Relaxed structures: Fm-3m MgO(100) on P-3m1 MgBe2N2(0001)

5 cells of MgO(100) on 6 of MgBe2N2(0001), with [011] along [11-20]; the film is strained by +3.1% and −0.7% in the plane and −0.5% along its normal. The learned potential PET-MAD placed the film on the substrate, for up to three pairs of terminations. DFT then relaxed up to 6 Å on each side of the interface, with the rest of the substrate held and the rest of the film rigid, and the same atoms of each slab alone.

The interface (48 Be, 69 Mg, 48 N and 45 O atoms), relaxed in r2SCAN+rVV10:
210
Lattice="2.9372 0 0 0 15.2621 0 0 0 51.2" pbc="T T F"
Be 1.471 0.849 6.822
Be 0.003 3.392 6.822
Be 1.471 5.936 6.822
Be 0.003 8.48 6.822
Be 1.471 11.023 6.822
Be 0.003 13.567 6.822
N 0.002 1.696 7.17
N 1.471 4.24 7.17
N 0.002 6.784 7.17
N 1.471 9.328 7.17
N 0.002 11.871 7.17
N 1.471 14.415 7.17
Mg 0.005 0.002 8.617
Mg 1.474 2.545 8.617
Mg 0.005 5.089 8.617
Mg 1.474 7.633 8.617
Mg 0.005 10.176 8.617
Mg 1.474 12.72 8.617
N 1.473 0.849 10.018
N 0.004 3.393 10.018
N 1.473 5.936 10.018
N 0.004 8.48 10.018
N 1.473 11.024 10.018
N 0.004 13.567 10.018
Be 0.003 1.697 10.49
Be 1.471 4.241 10.49
Be 0.003 6.785 10.49
Be 1.471 9.329 10.49
Be 0.003 11.872 10.49
Be 1.471 14.416 10.49
Be 1.469 0.848 11.781
Be 0 3.392 11.781
Be 1.469 5.935 11.781
Be 0 8.479 11.781
Be 1.469 11.023 11.781
Be 0 13.566 11.781
N 0 1.696 12.261
N 1.469 4.239 12.261
N 0 6.783 12.261
N 1.469 9.327 12.261
N 0 11.87 12.261
N 1.469 14.414 12.261
Mg 0 0 13.657
Mg 1.469 2.544 13.657
Mg 0 5.087 13.657
Mg 1.469 7.631 13.657
Mg 0 10.175 13.657
Mg 1.469 12.718 13.657
N 1.469 0.848 15.054
N 0 3.392 15.054
N 1.469 5.935 15.054
N 0 8.479 15.054
N 1.469 11.023 15.054
N 0 13.566 15.054
Be 0 1.696 15.534
Be 1.469 4.239 15.534
Be 0 6.783 15.534
Be 1.469 9.327 15.534
Be 0 11.87 15.534
Be 1.469 14.414 15.534
Be 1.469 0.848 16.835
Be 0 3.392 16.835
Be 1.469 5.935 16.835
Be 0 8.479 16.835
Be 1.469 11.023 16.835
Be 0 13.566 16.835
N 0 1.696 17.314
N 1.469 4.239 17.314
N 0 6.783 17.314
N 1.469 9.327 17.314
N 0 11.87 17.314
N 1.469 14.414 17.314
Mg 0 0 18.711
Mg 1.469 2.544 18.711
Mg 0 5.087 18.711
Mg 1.469 7.631 18.711
Mg 0 10.175 18.711
Mg 1.469 12.718 18.711
N 1.469 0.848 20.107
N 0 3.392 20.107
N 1.469 5.935 20.107
N 0 8.479 20.107
N 1.469 11.023 20.107
N 0 13.566 20.107
Be 0 1.696 20.587
Be 1.469 4.239 20.587
Be 0 6.783 20.587
Be 1.469 9.327 20.587
Be 0 11.87 20.587
Be 1.469 14.414 20.587
Be 1.467 11.017 21.82
Be 0.003 13.593 21.831
Be 1.471 0.875 21.897
Be 1.459 5.911 21.943
Be 0.002 8.452 21.878
Be 2.934 3.394 21.972
N 1.466 9.323 22.336
N 0.004 11.864 22.292
N 1.47 14.419 22.316
N 0.004 1.694 22.399
N 1.457 4.242 22.436
N 0 6.785 22.404
Mg 2.924 10.184 23.623
Mg 1.482 12.718 23.586
Mg 0.009 0.006 23.728
Mg 1.498 7.607 23.809
Mg 2.865 5.09 23.95
Mg 1.457 2.525 23.96
N 1.506 11.099 25.031
N 2.928 13.501 24.98
N 2.896 8.643 25.201
N 1.574 0.657 25.261
Be 0.047 11.892 25.297
N 2.787 3.33 25.39
N 1.523 6.034 25.403
Be 1.415 9.5 25.401
Be 1.454 14.251 25.371
Be 0.179 7.034 25.829
Be 0.161 1.406 25.864
Be 1.191 4.267 25.89
O 0.459 1.319 27.627
Mg 2.206 2.908 27.669
O 0.794 4.353 27.679
Mg 1.969 5.939 27.687
O 0.467 7.375 27.66
Mg 2.027 15.028 27.746
Mg 2.139 8.997 27.769
O 0.62 10.459 27.832
Mg 2.029 11.991 27.804
O 0.619 13.524 27.817
Mg 0.588 1.333 29.793
O 2.093 2.853 29.777
Mg 0.635 4.371 29.794
O 2.07 5.89 29.79
Mg 0.578 7.406 29.818
O 2.055 8.906 29.831
Mg 0.592 13.532 29.846
O 2.049 15.094 29.82
Mg 0.601 10.473 29.86
O 2.069 11.998 29.874
O 0.599 1.334 31.896
Mg 2.073 2.845 31.896
O 0.605 4.368 31.888
Mg 2.069 5.889 31.902
O 0.595 7.405 31.905
Mg 2.063 8.934 31.913
O 0.596 10.46 31.919
Mg 2.065 12.004 31.919
O 0.594 13.542 31.914
Mg 2.062 15.069 31.904
Mg 0.598 1.317 33.992
O 2.066 2.843 33.992
Mg 0.598 4.37 33.992
O 2.066 5.896 33.992
Mg 0.598 7.422 33.992
O 2.066 8.948 33.992
Mg 0.598 10.474 33.992
O 2.066 12.001 33.992
Mg 0.598 13.527 33.992
O 2.066 15.053 33.992
O 0.598 1.317 36.074
Mg 2.066 2.843 36.074
O 0.598 4.37 36.074
Mg 2.066 5.896 36.074
O 0.598 7.422 36.074
Mg 2.066 8.948 36.074
O 0.598 10.474 36.074
Mg 2.066 12.001 36.074
O 0.598 13.527 36.074
Mg 2.066 15.053 36.074
Mg 0.598 1.317 38.157
O 2.066 2.843 38.157
Mg 0.598 4.37 38.157
O 2.066 5.896 38.157
Mg 0.598 7.422 38.157
O 2.066 8.948 38.157
Mg 0.598 10.474 38.157
O 2.066 12.001 38.157
Mg 0.598 13.527 38.157
O 2.066 15.053 38.157
O 0.596 1.316 40.226
Mg 2.064 2.843 40.242
O 0.596 4.369 40.226
Mg 2.064 5.895 40.242
O 0.596 7.421 40.226
Mg 2.064 8.948 40.242
O 0.596 10.474 40.226
Mg 2.064 12 40.242
O 0.596 13.526 40.226
Mg 2.064 15.053 40.242
Mg 0.596 1.317 42.324
O 2.063 2.843 42.306
Mg 0.596 4.37 42.324
O 2.063 5.895 42.306
Mg 0.596 7.422 42.324
O 2.063 8.947 42.306
Mg 0.596 10.474 42.324
O 2.063 12 42.306
Mg 0.596 13.527 42.324
O 2.063 15.052 42.306
O 0.596 1.317 44.417
Mg 2.064 2.843 44.398
O 0.596 4.369 44.417
Mg 2.064 5.895 44.398
O 0.596 7.421 44.417
Mg 2.064 8.948 44.398
O 0.596 10.474 44.417
Mg 2.064 12 44.398
O 0.596 13.526 44.417
Mg 2.064 15.053 44.398

The strained slab of Fm-3m MgO(100) alone (45 Mg and 45 O atoms), relaxed in r2SCAN+rVV10:
90
Lattice="2.9372 0 0 0 15.2621 0 0 0 30.24" pbc="T T F"
O 0.595 1.315 6.757
Mg 2.063 2.841 6.799
O 0.595 4.368 6.757
Mg 2.063 5.894 6.799
O 0.595 7.42 6.757
Mg 2.063 8.946 6.799
O 0.595 10.472 6.757
Mg 2.063 11.999 6.799
O 0.595 13.525 6.757
Mg 2.063 15.051 6.799
Mg 0.595 1.315 8.862
O 2.063 2.841 8.87
Mg 0.595 4.367 8.862
O 2.063 5.894 8.87
Mg 0.595 7.42 8.862
O 2.063 8.946 8.87
Mg 0.595 10.472 8.862
O 2.063 11.998 8.87
Mg 0.595 13.525 8.862
O 2.063 15.051 8.87
O 0.595 1.315 10.952
Mg 2.063 2.841 10.953
O 0.595 4.368 10.952
Mg 2.063 5.894 10.953
O 0.595 7.42 10.952
Mg 2.063 8.946 10.953
O 0.595 10.472 10.952
Mg 2.063 11.999 10.953
O 0.595 13.525 10.952
Mg 2.063 15.051 10.953
Mg 0.595 1.315 13.037
O 2.064 2.841 13.037
Mg 0.595 4.367 13.037
O 2.064 5.894 13.037
Mg 0.595 7.42 13.037
O 2.064 8.946 13.037
Mg 0.595 10.472 13.037
O 2.064 11.999 13.037
Mg 0.595 13.525 13.037
O 2.064 15.051 13.037
O 0.595 1.315 15.12
Mg 2.064 2.841 15.12
O 0.595 4.367 15.12
Mg 2.064 5.894 15.12
O 0.595 7.42 15.12
Mg 2.064 8.946 15.12
O 0.595 10.472 15.12
Mg 2.064 11.999 15.12
O 0.595 13.525 15.12
Mg 2.064 15.051 15.12
Mg 0.595 1.315 17.203
O 2.064 2.841 17.203
Mg 0.595 4.367 17.203
O 2.064 5.894 17.203
Mg 0.595 7.42 17.203
O 2.064 8.946 17.203
Mg 0.595 10.472 17.203
O 2.064 11.999 17.203
Mg 0.595 13.525 17.203
O 2.064 15.051 17.203
O 0.593 1.314 19.272
Mg 2.061 2.841 19.288
O 0.593 4.367 19.272
Mg 2.061 5.893 19.288
O 0.593 7.419 19.272
Mg 2.061 8.946 19.288
O 0.593 10.472 19.272
Mg 2.061 11.998 19.288
O 0.593 13.524 19.272
Mg 2.061 15.051 19.288
Mg 0.593 1.315 21.37
O 2.061 2.841 21.351
Mg 0.593 4.368 21.37
O 2.061 5.893 21.351
Mg 0.593 7.42 21.37
O 2.061 8.945 21.351
Mg 0.593 10.472 21.37
O 2.061 11.998 21.351
Mg 0.593 13.525 21.37
O 2.061 15.05 21.351
Mg 2.061 2.841 23.443
Mg 2.061 5.893 23.443
Mg 2.061 8.946 23.443
Mg 2.061 11.998 23.443
Mg 2.061 15.051 23.443
O 0.593 1.315 23.463
O 0.593 4.367 23.463
O 0.593 7.419 23.463
O 0.593 10.472 23.463
O 0.593 13.524 23.463
